Relaxed point defects in Sr3Nb2O8 (R-3m)

Each is one defect in a periodic cell, named by the atoms that it adds and removes. Nearby atoms may have rearranged, and its site needn't be the most stable one. Unless it was free, the lattice is the bulk crystal's, which may come from another functional.

O in place of one Sr atom (Nb8O33Sr11, charge -2), loosely relaxed in r2SCAN:
52
Lattice="-5.9272 -3.4221 6.6993 0 6.8442 6.6993 -5.9272 3.4221 -6.6993" pbc="T T T"
O -7.402 2.333 -4.555
O -5.907 5.079 -4.285
Sr -5.916 3.188 -2.762
Nb -8.894 1.717 -1.4
Nb -2.975 1.715 -1.407
Nb -5.925 6.83 -1.24
O -5.91 8.794 -1.002
O -5.948 3.689 -0.397
Sr -8.79 4.93 0.041
Sr -3.028 4.907 0.038
O -8.944 1.935 0.448
O -2.922 1.962 0.438
O -5.952 6.341 0.542
Nb -5.926 3.474 1.453
O -5.915 1.665 1.887
O -10.322 4.167 1.936
O -1.52 4.152 1.949
O -4.512 -0.836 2.146
O -4.479 9.116 2.135
O -7.363 -0.821 2.164
O -7.511 4.168 2.185
O -4.343 4.189 2.171
Sr -2.878 1.845 2.827
Sr -8.959 1.856 2.836
Sr -5.945 6.991 2.8
Sr -5.905 0.25 3.948
Sr -9.167 5.262 3.932
Sr -2.695 5.259 3.922
O -5.938 5.174 4.472
O -9.007 0.046 4.616
O -2.911 0.053 4.63
O -7.365 2.376 4.782
O -4.471 2.401 4.769
O -10.198 2.812 4.811
O -1.641 2.806 4.79
O -7.268 7.804 4.792
O -4.592 7.779 4.795
Nb -5.924 3.486 5.252
O -5.94 -0.28 6.245
O -3.295 5.447 6.252
O -8.539 5.465 6.256
Sr -5.94 6.624 6.675
O -5.915 3.866 7.059
Nb -5.918 -0.196 8.101
Nb -8.816 5.135 8.071
Nb -3.038 5.14 8.072
O -8.701 3.305 8.479
O -3.107 3.31 8.499
Sr -5.933 3.772 9.427
O -5.931 1.709 10.892
O -7.585 4.136 11.15
O -4.279 4.136 11.151
